Relaxed structures from a DFT study of the gas-phase insertion WF6 + SiH2 → W(SiH2F)F5

They can include metastable forms and fragments. Learned potentials proposed many of the starting structures.

A free molecule (6 F, 2 H, 1 Si and 1 W atoms, singlet), relaxed in ωB97X-D3(BJ):
10
pbc="F F F"
W -0.253 0.977 0.344
F -1.653 1.333 1.501
F 0.319 -0.141 1.743
F 0.953 2.162 1.097
F 0.63 1.507 -1.195
F -1.663 0.793 -0.843
F 0.138 -1.463 -2.097
Si 0.34 -1.342 -0.518
H 1.767 -1.547 -0.194
H -0.579 -2.278 0.162
